Relaxed point defects in TaMg2Cu3O6 (C2/m)

Each is one defect in a periodic cell, named by the atoms that it adds and removes. Nearby atoms may have rearranged, and its site needn't be the most stable one. Unless it was free, the lattice is the bulk crystal's, which may come from another functional.

One O vacancy (Cu24Mg16O47Ta8, charge +2), loosely relaxed in r2SCAN:
95
Lattice="-10.6809 0 0.0003 1.7828 9.2387 -5.7262 1.7828 -9.2387 -5.7262" pbc="T T T"
Ta 3.51 -0.013 -11.435
O -2.577 -1.4 -10.483
O -0.207 0.007 -10.464
O 2.706 -1.508 -10.395
O -5.422 0.048 -10.445
O 2.659 1.477 -10.404
Cu -2.629 -4.563 -8.622
Cu -5.359 -3.108 -8.584
Cu -0.013 -3.109 -8.593
Cu -7.953 -1.558 -8.559
Cu -2.595 -1.502 -8.639
Cu -5.431 0.022 -8.602
Cu -0.15 0.058 -8.616
Cu -7.98 1.538 -8.571
Cu -5.376 3.068 -8.589
Cu 0.067 3.169 -8.617
Cu -2.597 4.497 -8.606
Cu 2.671 4.615 -8.582
Cu -1.983 1.985 -8.42
O -2.561 -4.527 -6.799
O -0.014 -3.122 -6.755
O -2.685 -1.469 -6.801
O -5.289 0.005 -6.772
O 0.073 0.011 -6.783
O -2.708 1.478 -6.774
O -5.379 3.136 -6.755
O -0.015 3.132 -6.773
O -2.573 4.561 -6.769
O -5.357 -6.173 -6.695
O -0.075 -6.103 -6.739
O -7.93 -4.641 -6.73
O -5.389 -3.186 -6.75
O -8.028 -1.497 -6.73
O -8.032 1.487 -6.741
O -7.941 4.61 -6.748
O -5.36 6.139 -6.72
O -0.016 6.072 -6.744
Mg -6.417 -7.678 -5.88
Mg -3.507 -6.004 -5.905
Mg -3.552 -3.054 -5.757
Ta -3.558 0.013 -5.788
Mg -0.926 -7.681 -5.698
Mg 1.741 -6.162 -5.713
Ta -6.249 -4.614 -5.68
Ta -0.864 -4.573 -5.726
Mg -8.891 -3.069 -5.713
Mg -6.226 -1.533 -5.725
Mg -0.892 -1.518 -5.726
Ta -8.896 -0.002 -5.729
Mg -6.228 1.534 -5.711
Mg -0.882 1.515 -5.677
Mg -8.887 3.068 -5.71
Mg -3.562 3.055 -5.712
Ta -6.239 4.608 -5.725
Ta -0.867 4.588 -5.698
Mg -8.887 6.143 -5.72
Mg -3.555 6.053 -5.717
Mg -0.833 7.631 -5.674
Mg -6.253 7.715 -5.684
O -4.419 -1.5 -4.763
O -7.092 -6.154 -4.699
O -1.799 -6.086 -4.722
O -4.484 -4.662 -4.707
O 0.826 -4.613 -4.69
O -7.076 -3.152 -4.657
O -1.747 -3.124 -4.69
O 0.919 -1.474 -4.693
O -7.195 0.002 -4.666
O -1.873 -0.015 -4.69
O -4.419 1.456 -4.684
O 0.925 1.481 -4.705
O -7.071 3.147 -4.664
O -1.734 3.112 -4.684
O -4.507 4.594 -4.712
O 0.831 4.6 -4.678
O -7.077 6.111 -4.69
O -1.76 6.09 -4.705
Cu -4.391 -1.538 -2.952
Cu -1.754 -3.097 -2.854
Cu 0.86 -1.519 -2.857
Cu 0.798 1.548 -2.887
Cu -7.161 -3.1 -2.826
Cu -1.814 -0.027 -2.848
Cu -7.065 0.097 -2.829
Cu -4.562 1.493 -2.843
Cu -7.108 3.052 -2.825
Cu -1.775 3.07 -2.846
Cu -9.784 4.586 -2.841
O -4.388 -1.67 -1.127
O -9.958 1.486 -1.062
O -9.845 -1.469 -1.018
O -1.788 -0.026 -0.995
O -7.059 0.101 -0.953
O -4.592 1.52 -0.966
Ta -5.237 -0.222 -0.301

One O vacancy (Cu24Mg16O47Ta8, charge +1, atomic moments summing to 0.6 μB), relaxed in r2SCAN:
95
Lattice="-10.6809 0 0.0003 1.7828 9.2387 -5.7262 1.7828 -9.2387 -5.7262" pbc="T T T"
O -2.597 -1.45 -10.46
O -0.108 -0.013 -10.451
O 2.725 -1.495 -10.405
O -5.418 0.025 -10.438
O 2.694 1.475 -10.415
Cu -2.458 1.491 -8.735
Cu -5.362 -3.102 -8.587
Cu 0.005 -3.123 -8.594
Cu -7.949 -1.555 -8.568
Cu -2.64 -1.382 -8.622
Cu -5.321 0.054 -8.603
Cu -0.135 0.085 -8.604
Cu -7.975 1.51 -8.581
Cu -0.153 3.006 -8.609
Cu -5.304 3.052 -8.588
Cu -2.648 4.464 -8.602
O -7.933 -4.628 -6.751
O -2.582 -4.564 -6.768
O -5.381 -3.148 -6.754
O -0.021 -3.124 -6.758
O -2.687 -1.468 -6.784
O -5.282 0.019 -6.765
O 0.075 0.012 -6.769
O -2.695 1.486 -6.798
O -5.365 3.131 -6.751
O -0.041 3.115 -6.769
O -7.935 4.614 -6.751
O -2.596 4.583 -6.764
O -5.351 -6.154 -6.7
O -0.053 -6.104 -6.74
O -8.023 -1.486 -6.736
O -8.028 1.487 -6.748
O -5.36 6.127 -6.732
O -0.019 6.096 -6.747
Mg -6.345 -7.676 -5.781
Mg -3.524 -6.056 -5.788
Ta -3.545 0.033 -5.789
Mg -0.901 -7.683 -5.695
Mg 1.761 -6.153 -5.712
Ta -6.236 -4.602 -5.714
Ta -0.874 -4.59 -5.72
Mg -8.895 -3.071 -5.724
Mg -3.552 -3.049 -5.732
Mg -6.219 -1.521 -5.709
Mg -0.887 -1.526 -5.728
Ta -8.895 0.001 -5.73
Mg -6.226 1.537 -5.703
Mg -0.889 1.533 -5.715
Mg -8.893 3.071 -5.73
Mg -3.551 3.065 -5.715
Ta -6.229 4.609 -5.731
Ta -0.877 4.593 -5.74
Mg -8.886 6.147 -5.716
Mg -3.557 6.084 -5.703
Mg -6.24 7.707 -5.69
Mg -0.839 7.655 -5.669
O -7.091 -6.118 -4.698
O -1.763 -6.085 -4.707
O -4.504 -4.624 -4.707
O 0.831 -4.608 -4.693
O -7.078 -3.145 -4.676
O -1.739 -3.119 -4.691
O -4.41 -1.477 -4.739
O 0.926 -1.477 -4.698
O -7.194 0.009 -4.661
O -1.861 0.001 -4.7
O -4.407 1.471 -4.68
O 0.927 1.486 -4.706
O -7.073 3.146 -4.671
O -1.738 3.128 -4.686
O -4.513 4.6 -4.694
O 0.826 4.602 -4.702
O -7.075 6.105 -4.692
O -1.75 6.088 -4.705
Cu -9.748 -4.582 -2.86
Cu -1.75 -3.052 -2.855
Cu -4.414 -1.488 -2.918
Cu 0.878 -1.549 -2.863
Cu -1.797 -0.016 -2.862
Cu 0.845 1.555 -2.88
Cu -1.767 3.097 -2.851
Cu -4.431 4.627 -2.869
Cu 0.892 4.604 -2.863
Cu -7.161 -3.106 -2.842
Cu -7.062 0.104 -2.82
Cu -4.539 1.506 -2.836
Cu -7.104 3.055 -2.827
O -4.427 -1.586 -1.079
O -9.825 -1.48 -1.025
O -1.757 -0.015 -1.015
O -9.89 1.493 -1.048
O -4.562 1.528 -0.962
O -7.054 0.095 -0.947
Ta -5.258 -0.141 -0.174
Ta -0.031 -0.007 -0.014

One Ta vacancy (Cu24Mg16O48Ta7, charge -5), relaxed in r2SCAN:
95
Lattice="-10.6809 0 0.0003 1.7828 9.2387 -5.7262 1.7828 -9.2387 -5.7262" pbc="T T T"
O -2.609 -1.513 -10.443
O -0.091 0 -10.413
O -2.611 1.513 -10.443
O 2.498 -1.847 -10.301
O -5.11 -0.002 -10.282
O 2.497 1.844 -10.301
Cu 0.046 -3.07 -8.599
Cu -5.37 -3.047 -8.553
Cu 2.608 -1.67 -8.564
Cu -2.757 -1.505 -8.616
Cu 0.056 0.001 -8.602
Cu -2.756 1.505 -8.616
Cu 2.606 1.669 -8.564
Cu -5.367 3.05 -8.554
Cu 0.047 3.068 -8.6
Cu -5.217 -0.002 -8.537
O -5.31 -6.041 -6.753
O -0.063 -6.029 -6.811
O -2.596 -4.589 -6.76
O -0.035 -3.109 -6.765
O -2.723 -1.482 -6.773
O 0.075 0 -6.771
O -2.723 1.482 -6.773
O -0.035 3.109 -6.765
O -2.596 4.589 -6.762
O -5.31 6.043 -6.752
O -0.061 6.029 -6.811
O -7.944 -4.531 -6.747
O -5.362 -3.089 -6.717
O -8.02 -1.471 -6.73
O -5.293 0 -6.69
O -8.019 1.471 -6.73
O -5.361 3.089 -6.718
O -7.944 4.531 -6.746
Mg -0.761 -7.79 -5.751
Ta -6.254 -4.649 -5.76
Mg -0.888 -1.545 -5.768
Mg -0.887 1.545 -5.768
Ta -6.252 4.649 -5.758
Mg -0.76 7.788 -5.75
Mg -6.354 -7.791 -5.706
Mg 1.783 -6.298 -5.728
Mg -3.558 -6.149 -5.729
Ta -0.86 -4.648 -5.698
Mg -3.556 -3.089 -5.729
Mg 1.784 -3.055 -5.728
Mg -6.223 -1.544 -5.692
Ta -8.896 0 -5.727
Ta -3.555 0 -5.724
Mg -6.223 1.544 -5.693
Mg -3.556 3.089 -5.729
Mg 1.784 3.054 -5.729
Ta -0.86 4.648 -5.697
Mg -3.557 6.148 -5.728
Mg 1.783 6.298 -5.73
Mg -6.352 7.789 -5.708
O -1.812 0 -4.767
O -1.805 -6.041 -4.705
O -4.517 -4.59 -4.696
O 0.832 -4.533 -4.71
O -7.077 -3.109 -4.692
O -1.751 -3.089 -4.74
O -4.389 -1.484 -4.683
O 0.908 -1.472 -4.727
O -7.184 0 -4.687
O -4.389 1.484 -4.683
O 0.908 1.472 -4.725
O -7.077 3.108 -4.693
O -1.75 3.088 -4.74
O 0.832 4.53 -4.711
O -4.515 4.589 -4.695
O -1.805 6.041 -4.705
O -7.052 -6.03 -4.646
O -7.052 6.029 -4.646
Cu -4.448 -4.619 -2.866
Cu 0.893 -4.623 -2.865
Cu -7.159 -3.069 -2.858
Cu -1.745 -3.048 -2.904
Cu -9.721 -1.667 -2.893
Cu -7.169 0 -2.855
Cu -1.895 0 -2.92
Cu -9.721 1.668 -2.891
Cu -1.745 3.047 -2.903
Cu -7.159 3.069 -2.859
Cu -4.447 4.619 -2.865
Cu 0.893 4.621 -2.866
Cu -4.355 -1.504 -2.84
Cu -4.357 1.505 -2.841
O -9.612 -1.844 -1.156
O -2.006 -0.001 -1.176
O -9.613 1.844 -1.154
O -4.504 -1.513 -1.014
O -7.023 0 -1.045
O -4.504 1.513 -1.014
Ta -5.34 0 -0.002

One Ta vacancy (Cu24Mg16O48Ta7, charge -4, atomic moments summing to 1 μB), relaxed in r2SCAN:
95
Lattice="-10.6809 0 0.0003 1.7828 9.2387 -5.7262 1.7828 -9.2387 -5.7262" pbc="T T T"
O -2.615 -1.51 -10.444
O -0.091 0 -10.409
O -2.616 1.51 -10.444
O 2.518 -1.816 -10.305
O -5.119 -0.001 -10.292
O 2.517 1.814 -10.306
Cu -5.351 -3.061 -8.556
Cu 0.038 -3.081 -8.597
Cu 2.609 -1.66 -8.569
Cu -2.738 -1.512 -8.615
Cu 0.042 0 -8.597
Cu -2.737 1.511 -8.616
Cu 2.608 1.658 -8.57
Cu -5.35 3.062 -8.556
Cu 0.037 3.079 -8.598
Cu -5.23 -0.002 -8.55
O -5.323 -6.051 -6.753
O -0.061 -6.037 -6.806
O -2.598 -4.593 -6.76
O -0.033 -3.111 -6.763
O -2.721 -1.48 -6.774
O 0.075 0 -6.766
O -2.72 1.48 -6.774
O -0.033 3.111 -6.763
O -2.597 4.593 -6.76
O -0.06 6.037 -6.806
O -5.323 6.051 -6.752
O -7.942 -4.546 -6.748
O -5.362 -3.093 -6.721
O -8.024 -1.473 -6.737
O -5.291 -0.001 -6.704
O -8.024 1.473 -6.737
O -5.361 3.093 -6.721
O -7.942 4.547 -6.749
Ta -6.249 -4.645 -5.752
Mg -0.888 -1.545 -5.762
Mg -0.888 1.545 -5.762
Ta -6.249 4.645 -5.751
Mg -6.343 -7.781 -5.712
Mg -0.772 -7.78 -5.746
Mg 1.784 -6.287 -5.729
Mg -3.557 -6.151 -5.729
Ta -0.865 -4.645 -5.704
Mg -3.556 -3.087 -5.729
Mg 1.784 -3.064 -5.728
Mg -6.224 -1.545 -5.696
Ta -8.896 0 -5.727
Ta -3.555 0 -5.726
Mg -6.224 1.544 -5.697
Mg -3.556 3.087 -5.729
Mg 1.784 3.063 -5.729
Ta -0.864 4.645 -5.703
Mg -3.556 6.151 -5.729
Mg 1.784 6.286 -5.729
Mg -6.341 7.78 -5.713
Mg -0.771 7.78 -5.745
O -1.818 0 -4.754
O -1.792 -6.052 -4.704
O -7.054 -6.039 -4.65
O -4.515 -4.594 -4.697
O 0.83 -4.547 -4.708
O -7.08 -3.111 -4.693
O -1.751 -3.093 -4.735
O -4.392 -1.481 -4.684
O 0.912 -1.474 -4.72
O -7.185 0 -4.691
O -4.392 1.481 -4.684
O 0.912 1.473 -4.72
O -7.08 3.109 -4.694
O -1.751 3.092 -4.735
O 0.83 4.546 -4.708
O -4.515 4.593 -4.697
O -7.053 6.038 -4.65
O -1.792 6.051 -4.704
Cu -4.448 -4.619 -2.865
Cu 0.893 -4.621 -2.865
Cu -7.15 -3.08 -2.859
Cu -1.763 -3.061 -2.9
Cu -9.722 -1.655 -2.888
Cu -7.154 0 -2.86
Cu -1.884 0 -2.908
Cu -9.722 1.656 -2.888
Cu -7.15 3.079 -2.859
Cu -1.763 3.061 -2.9
Cu -4.447 4.619 -2.865
Cu 0.893 4.621 -2.865
Cu -4.374 -1.511 -2.842
Cu -4.375 1.511 -2.843
O -9.631 -1.815 -1.152
O -1.995 0 -1.166
O -9.631 1.815 -1.152
O -4.498 -1.51 -1.015
O -7.022 0 -1.048
O -4.498 1.51 -1.015
Ta -5.339 0 -0.003

One interstitial O atom (Cu24Mg16O49Ta8, charge -2), loosely relaxed in r2SCAN:
97
Lattice="-10.6809 0 0.0003 1.7828 9.2387 -5.7262 1.7828 -9.2387 -5.7262" pbc="T T T"
O 2.72 -1.51 -10.455
O -0.03 -0.016 -10.482
O 2.717 1.474 -10.458
O -2.646 -1.472 -10.361
O -5.425 -0.019 -10.376
O -2.645 1.437 -10.356
Cu -5.368 -3.095 -8.655
Cu 0.071 -0.002 -8.661
Cu -5.365 3.092 -8.657
Cu 0.095 -3.125 -8.617
Cu -7.988 -1.582 -8.62
Cu 2.677 1.551 -8.623
Cu 0.097 3.063 -8.619
Cu 2.666 4.561 -8.622
Cu -2.762 -1.395 -8.502
Cu -5.198 -0.022 -8.514
Cu -2.751 1.356 -8.495
O -5.364 -6.154 -6.754
O -0.031 -6.134 -6.789
O -2.592 -4.66 -6.773
O -7.945 -4.644 -6.79
O -5.401 -3.221 -6.845
O -0.009 -3.169 -6.789
O -8.012 -1.505 -6.783
O 0.181 -0.016 -6.85
O -8.015 1.474 -6.785
O -0.008 3.13 -6.791
O -5.4 3.19 -6.846
O -7.943 4.611 -6.788
O -2.591 4.624 -6.777
O -5.361 6.118 -6.757
O -0.029 6.099 -6.79
O -2.718 -1.453 -6.659
O -5.186 -0.017 -6.662
O -2.715 1.417 -6.653
Mg -0.884 -7.726 -5.786
Mg 1.787 -6.181 -5.775
Ta -6.217 -4.644 -5.75
Mg -8.877 -3.106 -5.752
Mg -3.558 -3.091 -5.83
Mg -6.197 -1.559 -5.817
Mg -0.868 -1.543 -5.848
Mg -6.198 1.527 -5.824
Mg -0.866 1.507 -5.837
Mg -8.877 3.07 -5.751
Mg -3.558 3.058 -5.832
Ta -0.888 4.599 -5.751
Mg 1.788 6.148 -5.776
Mg -0.884 7.688 -5.78
Mg -6.221 -7.726 -5.702
Mg -3.569 -6.194 -5.686
Ta -0.891 -4.636 -5.747
Ta -8.868 -0.017 -5.713
Ta -6.216 4.612 -5.744
Mg -3.568 6.157 -5.689
Mg -6.22 7.691 -5.709
Ta -3.557 9.222 -5.73
Ta -3.535 -0.019 -5.271
O -7.102 -6.139 -4.75
O -4.525 -1.723 -4.772
O -1.558 -0.022 -4.793
O -4.526 1.688 -4.776
O -1.72 -6.139 -4.724
O 0.836 -4.651 -4.734
O -4.512 -4.645 -4.733
O -7.082 -3.174 -4.731
O -1.72 -3.174 -4.73
O 0.953 -1.52 -4.745
O -7.164 -0.014 -4.711
O 0.951 1.484 -4.741
O -7.081 3.141 -4.728
O -1.719 3.138 -4.729
O -4.51 4.611 -4.73
O 0.838 4.618 -4.735
O -7.099 6.108 -4.748
O -1.72 6.102 -4.723
O -3.516 -0.015 -3.326
Cu -4.488 -4.454 -2.892
Cu -6.973 -3.056 -2.88
Cu -1.777 -3.101 -2.899
Cu -4.585 -1.743 -2.876
Cu 0.83 -1.444 -2.899
Cu -7.127 -0.006 -2.868
Cu -1.502 -0.033 -2.899
Cu 0.836 1.396 -2.895
Cu -4.591 1.708 -2.88
Cu -6.972 3.01 -2.876
Cu -1.785 3.08 -2.898
Cu -4.483 4.418 -2.888
Cu 0.875 4.659 -2.898
O -9.787 -1.503 -1.043
O -4.542 -1.526 -1.004
O -7.064 -0.015 -1.02
O -1.685 -0.022 -1.032
O -9.788 1.466 -1.041
O -4.544 1.493 -1.006
Ta -10.664 -0.019 -0.04

One interstitial O atom (Cu24Mg16O49Ta8, charge -1, atomic moments summing to 1 μB), relaxed in r2SCAN:
97
Lattice="-10.6809 0 0.0003 1.7828 9.2387 -5.7262 1.7828 -9.2387 -5.7262" pbc="T T T"
O -0.031 -0.016 -10.476
O -2.64 -1.477 -10.374
O 2.72 -1.517 -10.442
O -5.405 -0.017 -10.375
O -2.639 1.443 -10.373
O 2.719 1.481 -10.446
Cu -5.355 -3.105 -8.656
Cu -5.354 3.076 -8.657
Cu 0.097 -3.113 -8.613
Cu 2.672 -1.586 -8.607
Cu 0.065 -0.011 -8.649
Cu 2.666 1.555 -8.612
Cu 0.099 3.068 -8.617
Cu 2.655 4.556 -8.622
Cu -2.751 -1.401 -8.517
Cu -5.194 -0.015 -8.517
Cu -2.75 1.375 -8.516
O -5.351 -6.149 -6.768
O -0.022 -6.13 -6.792
O -2.584 -4.667 -6.786
O -7.938 -4.64 -6.788
O -5.398 -3.215 -6.843
O -0.013 -3.164 -6.786
O -8.021 -1.504 -6.772
O 0.159 -0.016 -6.83
O -8.022 1.471 -6.775
O -0.013 3.127 -6.789
O -5.398 3.182 -6.844
O -7.939 4.607 -6.787
O -2.585 4.631 -6.786
O -5.351 6.115 -6.767
O -0.022 6.093 -6.792
O -2.729 -1.445 -6.675
O -5.185 -0.017 -6.662
O -2.728 1.411 -6.673
Mg -0.877 -7.724 -5.784
Mg 1.792 -6.185 -5.778
Ta -6.218 -4.648 -5.755
Mg -3.549 -3.104 -5.845
Mg -6.204 -1.566 -5.811
Mg -0.882 -1.541 -5.83
Mg -6.206 1.532 -5.816
Mg -0.881 1.505 -5.827
Mg -3.55 3.07 -5.843
Ta -6.218 4.613 -5.755
Mg 1.791 6.15 -5.777
Mg -0.876 7.686 -5.777
Mg -6.216 -7.729 -5.723
Mg -3.558 -6.192 -5.691
Ta -0.878 -4.637 -5.742
Mg -8.881 -3.1 -5.748
Ta -8.877 -0.017 -5.705
Mg -8.882 3.065 -5.748
Ta -0.878 4.6 -5.744
Mg -3.558 6.156 -5.69
Mg -6.216 7.695 -5.723
Ta -8.878 9.221 -5.724
Ta -3.55 9.221 -5.718
Ta -3.562 -0.016 -5.329
O -7.089 -6.14 -4.753
O -4.494 -1.727 -4.773
O -1.636 -0.021 -4.768
O -4.5 1.694 -4.776
O -7.088 6.105 -4.752
O -1.717 -6.137 -4.724
O 0.844 -4.651 -4.734
O -4.508 -4.646 -4.733
O -7.071 -3.171 -4.724
O -1.725 -3.172 -4.735
O 0.939 -1.516 -4.734
O -7.161 -0.016 -4.71
O 0.938 1.482 -4.732
O -7.072 3.136 -4.724
O -1.724 3.135 -4.735
O -4.508 4.61 -4.731
O 0.844 4.616 -4.734
O -1.717 6.098 -4.721
O -3.681 -0.011 -3.288
Cu -4.464 -4.508 -2.895
Cu -7.015 -3.079 -2.881
Cu -1.747 -3.118 -2.901
Cu -4.517 -1.745 -2.886
Cu 0.833 -1.455 -2.891
Cu -7.153 -0.011 -2.869
Cu -1.569 -0.028 -2.885
Cu 0.836 1.424 -2.889
Cu -4.532 1.707 -2.891
Cu -7.016 3.042 -2.882
Cu -1.742 3.085 -2.9
Cu -4.459 4.477 -2.895
Cu 0.87 4.655 -2.896
O -9.795 -1.49 -1.04
O -4.527 -1.528 -1.012
O -7.046 -0.017 -1.03
O -1.677 -0.021 -1.022
O -9.796 1.455 -1.039
O -4.531 1.492 -1.016

One interstitial Cu atom (Cu25Mg16O48Ta8, charge +1), loosely relaxed in r2SCAN:
97
Lattice="-10.6809 0 0.0003 1.7828 9.2387 -5.7262 1.7828 -9.2387 -5.7262" pbc="T T T"
Ta -7.108 -0.004 -11.439
Ta -1.779 0.005 -11.432
O -2.642 -1.477 -10.406
O 2.695 -1.484 -10.444
O -5.393 0.003 -10.431
O -0.051 -0.019 -10.447
O -2.639 1.497 -10.43
O 2.718 1.492 -10.416
Cu -8.008 -4.627 -8.577
Cu -5.355 -3.092 -8.594
Cu 0.038 -3.071 -8.606
Cu -2.689 -1.517 -8.573
Cu 2.634 -1.533 -8.607
Cu -5.336 0.008 -8.601
Cu 0.031 -0.032 -8.614
Cu -7.991 1.529 -8.584
Cu -2.689 1.543 -8.604
Cu -5.327 3.066 -8.572
Cu 0.028 3.107 -8.59
Cu 2.663 4.61 -8.587
O -5.377 -6.095 -6.752
O -0.025 -6.11 -6.76
O -2.594 -4.626 -6.759
O -5.393 -3.136 -6.761
O -0.028 -3.149 -6.77
O -8.055 -1.486 -6.768
O -5.286 0.009 -6.766
O 0.078 0.009 -6.779
O -8.038 1.488 -6.751
O -2.705 1.502 -6.771
O -0.024 3.138 -6.757
O -7.931 4.614 -6.754
O -2.585 4.62 -6.753
O -5.371 6.101 -6.753
O -7.944 -4.624 -6.742
O -2.699 -1.499 -6.724
O -5.366 3.126 -6.738
O 0.009 6.064 -6.747
Mg -3.586 -3.115 -5.803
Mg -6.253 -1.548 -5.755
Mg -0.847 -1.538 -5.803
Ta -3.583 0.041 -5.8
Mg -0.868 1.549 -5.761
Mg -0.887 7.701 -5.812
Mg -6.228 -7.698 -5.742
Mg -0.886 -7.708 -5.71
Mg -8.888 -6.167 -5.715
Mg -3.56 -6.158 -5.729
Ta -6.238 -4.629 -5.707
Ta -0.871 -4.644 -5.75
Mg 1.784 -3.082 -5.726
Ta -8.892 0.004 -5.731
Mg -6.239 1.548 -5.707
Mg -8.894 3.082 -5.722
Mg -3.555 3.095 -5.719
Ta -6.225 4.621 -5.718
Ta -0.887 4.617 -5.698
Mg -8.89 6.154 -5.708
Mg -3.559 6.16 -5.712
Mg -6.226 7.701 -5.734
O -7.08 -6.11 -4.681
O -1.74 -6.106 -4.7
O -4.51 -4.607 -4.701
O 0.824 -4.622 -4.697
O -7.09 -3.127 -4.694
O -1.73 -3.14 -4.686
O -4.457 -1.481 -4.699
O 0.92 -1.483 -4.708
O -7.183 -0.005 -4.702
O -1.824 0.03 -4.709
O -4.396 1.461 -4.688
O 0.927 1.48 -4.7
O -7.08 3.135 -4.69
O -1.742 3.114 -4.701
O -4.506 4.621 -4.696
O 0.832 4.603 -4.682
O -7.081 6.109 -4.699
O -1.732 6.122 -4.715
Cu -2.66 -1.597 -3.596
Cu -4.447 -4.615 -2.862
Cu -7.1 -3.064 -2.859
Cu -4.859 -1.522 -2.851
Cu 0.879 -1.527 -2.87
Cu -7.113 -0.017 -2.865
Cu -1.596 0.335 -2.86
Cu -4.451 1.534 -2.854
Cu 0.865 1.541 -2.865
Cu -7.114 3.108 -2.858
Cu -1.749 3.051 -2.868
Cu -4.447 4.615 -2.866
Cu -1.532 -3.448 -2.828
O -9.829 -1.481 -1.034
O -4.536 -1.493 -1.031
O -7.052 0.001 -1.032
O -1.697 0.047 -1.037
O -9.823 1.491 -1.03
O -4.487 1.485 -1.022

One interstitial Mg atom (Cu24Mg17O48Ta8, charge +2), loosely relaxed in r2SCAN:
97
Lattice="-10.6809 0 0.0003 1.7828 9.2387 -5.7262 1.7828 -9.2387 -5.7262" pbc="T T T"
Ta -1.826 -0.001 -11.313
O 2.734 -1.475 -10.458
O -5.404 -0.001 -10.462
O 2.733 1.472 -10.458
O -2.63 -1.531 -10.435
O -0.041 -0.001 -10.439
O -2.63 1.529 -10.434
Cu -5.355 -3.072 -8.62
Cu -0.018 -3.105 -8.601
Cu -7.975 -1.548 -8.62
Cu -2.652 -1.521 -8.586
Cu -5.35 -0.002 -8.613
Cu -0.05 0.001 -8.589
Cu -7.977 1.546 -8.62
Cu -2.646 1.518 -8.586
Cu -5.354 3.072 -8.62
Cu -0.019 3.101 -8.602
O -5.358 -6.109 -6.78
O -0.048 -6.116 -6.758
O -7.942 -4.614 -6.783
O -2.6 -4.619 -6.779
O -5.374 -3.125 -6.78
O -0.044 -3.132 -6.769
O -8.045 -1.488 -6.787
O -2.707 -1.483 -6.75
O -5.272 -0.001 -6.771
O 0.039 0 -6.755
O -8.046 1.487 -6.787
O -5.373 3.125 -6.781
O -0.044 3.131 -6.77
O -7.942 4.612 -6.783
O -2.599 4.617 -6.78
O -5.357 6.107 -6.78
O -0.048 6.115 -6.759
O -2.706 1.481 -6.75
Mg -6.236 -7.682 -5.769
Mg -3.549 -6.134 -5.756
Mg 1.786 -6.149 -5.758
Ta -6.233 -4.611 -5.761
Mg 1.779 -3.079 -5.75
Ta 1.786 -0.001 -5.782
Mg -6.239 1.533 -5.751
Mg 1.779 3.078 -5.751
Ta -6.232 4.611 -5.761
Mg -3.549 6.133 -5.756
Mg 1.785 6.147 -5.759
Mg -6.236 7.68 -5.769
Ta -0.886 -4.603 -5.738
Mg -3.564 -3.079 -5.743
Mg -6.239 -1.535 -5.75
Mg -0.899 -1.54 -5.727
Ta -3.573 -0.001 -5.745
Mg -0.898 1.538 -5.727
Mg -3.563 3.078 -5.743
Ta -0.885 4.602 -5.739
Mg -0.865 -7.655 -5.636
Mg -0.865 7.652 -5.634
O -7.079 -6.104 -4.73
O -1.769 -6.1 -4.71
O -4.524 -4.614 -4.718
O 0.824 -4.627 -4.721
O -7.087 -3.138 -4.716
O -1.754 -3.141 -4.701
O -4.427 -1.475 -4.676
O 0.928 -1.487 -4.724
O -7.207 -0.001 -4.706
O -4.427 1.475 -4.678
O 0.929 1.485 -4.724
O -7.086 3.135 -4.717
O -1.752 3.138 -4.7
O -4.522 4.611 -4.717
O 0.824 4.624 -4.721
O -7.08 6.102 -4.73
O -1.768 6.098 -4.709
O -1.883 -0.001 -4.65
Cu 0.895 -4.653 -2.889
Cu -4.454 -4.616 -2.885
Cu -7.127 -3.116 -2.885
Cu -1.798 -3.118 -2.867
Cu -4.786 -1.993 -2.912
Cu -9.753 -1.551 -2.898
Cu -7.108 0 -2.869
Cu -1.086 0.001 -2.943
Cu -9.752 1.55 -2.898
Cu -4.783 1.988 -2.912
Cu -7.126 3.113 -2.885
Cu -1.797 3.117 -2.866
Cu -4.453 4.614 -2.884
Cu 0.895 4.652 -2.889
Mg -3.451 -0.005 -2.213
O -9.822 -1.49 -1.071
O -4.44 -1.407 -1.101
O -1.768 -0.002 -1.1
O -4.438 1.402 -1.103
O -9.822 1.488 -1.071
O -6.995 -0.001 -1.03
Ta -10.657 -0.001 -0.028
